Relaxed structures from a DFT study of the aqueous cleavage of the Ge-Ge bond of Ge(GeH3)2F-GeH3 (a cluster model of germanium) by F⁻; 3 further explicit waters

They can include metastable forms and fragments. Learned potentials proposed many of the starting structures.

The reactants' complex (2 F, 4 Ge, 15 H and 3 O atoms, charge -1, singlet), relaxed in B3LYP-D4 in a continuum of water:
24
pbc="F F F"
F -0.932 0.261 -1.269
Ge -0.383 -1.379 -0.581
Ge 1.321 -0.763 1.064
Ge 0.447 -2.53 -2.571
Ge -2.462 -2.256 0.364
F 0.409 3.539 0.718
O 1.034 2.32 -1.515
O 2.028 2.902 2.623
O -1.736 2.041 0.835
H 0.687 0.056 2.203
H 1.908 -2.066 1.641
H 2.443 0.052 0.398
H -0.689 -2.69 -3.599
H 1.599 -1.723 -3.2
H 0.963 -3.921 -2.157
H -3.527 -2.381 -0.742
H -2.976 -1.316 1.47
H -2.183 -3.647 0.963
H 0.402 1.58 -1.521
H 0.823 2.804 -0.671
H 1.396 3.139 1.883
H 1.93 1.945 2.727
H -0.933 2.629 0.818
H -1.572 1.404 0.118

The products' complex (2 F, 4 Ge, 15 H and 3 O atoms, charge -1, singlet), relaxed in B3LYP-D4 in a continuum of water:
24
pbc="F F F"
F -0.898 -1.318 1.153
Ge 0.703 -0.324 0.472
Ge -0.676 1.629 -0.039
Ge 1.27 -2.264 -0.898
Ge 0.352 0.44 -3.809
F 2.358 0.609 0.033
O -0.403 0.79 4.055
O 1.303 -0.403 2.217
O -2.698 -0.073 2.62
H -0.782 2.521 1.217
H -2.1 1.213 -0.46
H -0.051 2.465 -1.173
H 0.002 -2.926 -1.473
H 1.999 -3.302 -0.015
H 2.201 -1.881 -2.066
H -0.486 -0.22 -2.703
H 0.656 -0.595 -4.908
H -0.436 1.613 -4.419
H 1.671 0.96 -3.216
H 0.24 0.387 3.426
H 2.176 0.022 2.241
H -1.27 0.58 3.649
H -3.064 0.633 2.067
H -2.065 -0.553 2.028

An intermediate (2 F, 4 Ge, 15 H and 3 O atoms, charge -1, singlet), relaxed in B3LYP-D4 in a continuum of water:
24
pbc="F F F"
F 0.694 3.151 -0.846
Ge 0.314 1.346 -0.404
Ge -1.585 1.763 1.069
Ge 2.467 0.786 0.597
Ge -0.148 0.525 -2.653
F -0.155 -0.94 0.156
O -0.353 -1.488 2.735
O 1.559 -2.797 -0.6
O -2.515 -1.906 -0.525
H -2.008 3.247 0.981
H -1.226 1.455 2.538
H -2.793 0.89 0.673
H 3.339 2.054 0.734
H 3.229 -0.225 -0.285
H 2.281 0.167 1.996
H 0.207 1.605 -3.7
H -1.641 0.174 -2.813
H 0.683 -0.737 -2.955
H -0.652 -0.661 3.14
H -0.27 -1.269 1.774
H 2.413 -2.343 -0.64
H 0.922 -2.089 -0.328
H -3.131 -1.177 -0.36
H -1.631 -1.532 -0.282

An intermediate (2 F, 4 Ge, 15 H and 3 O atoms, charge -1, singlet), relaxed in B3LYP-D4 in a continuum of water:
24
pbc="F F F"
F 2.626 0.12 -1.2
Ge 1.531 0.485 0.275
Ge 0.238 2.315 -0.714
Ge 1.151 -1.787 1.104
Ge -2.204 -0.788 -1.104
F 2.916 1.19 1.202
O -2.258 0.603 1.992
O 1.167 -0.949 -3.304
O 0.363 1.173 2.411
H 1.207 3.509 -0.816
H -0.966 2.681 0.161
H -0.209 1.882 -2.118
H 2.083 -1.969 2.318
H -0.312 -1.951 1.533
H 1.519 -2.79 -0.001
H -2.932 -2.19 -1.387
H -2.474 -0.207 -2.572
H -0.745 -1.352 -1.461
H -2.295 0.224 1.069
H -2.592 -0.11 2.558
H 1.759 -0.569 -2.625
H 0.344 -1.117 -2.805
H -0.598 0.939 2.315
H 0.678 0.659 3.17

A reactant or product on its own (1 F, 4 Ge and 9 H atoms, singlet), relaxed in B3LYP-D4 in a continuum of water:
14
pbc="F F F"
F 1.249 -1.883 0.34
Ge 0.244 -0.369 0.066
Ge -1.74 -1.193 -1.103
Ge 1.712 1.05 -1.282
Ge -0.183 0.462 2.327
H -2.492 -2.213 -0.225
H -1.338 -1.865 -2.431
H -2.669 0 -1.4
H 3.012 1.353 -0.511
H 2.061 0.346 -2.608
H 0.983 2.373 -1.587
H 1.146 0.768 3.044
H -1.016 1.755 2.228
H -0.97 -0.585 3.141

A reactant or product on its own (2 F, 3 Ge and 6 H atoms, singlet), relaxed in B3LYP-D4 in a continuum of water:
11
pbc="F F F"
F -1.348 -1.627 0.92
Ge -0.635 -0.184 0.097
F -2.189 0.603 -0.383
Ge 0.339 1.225 1.854
Ge 0.407 -1.009 -1.967
H 1.522 0.46 2.466
H 0.814 2.527 1.192
H -0.747 1.502 2.905
H 0.814 0.211 -2.806
H 1.641 -1.832 -1.566
H -0.62 -1.877 -2.711
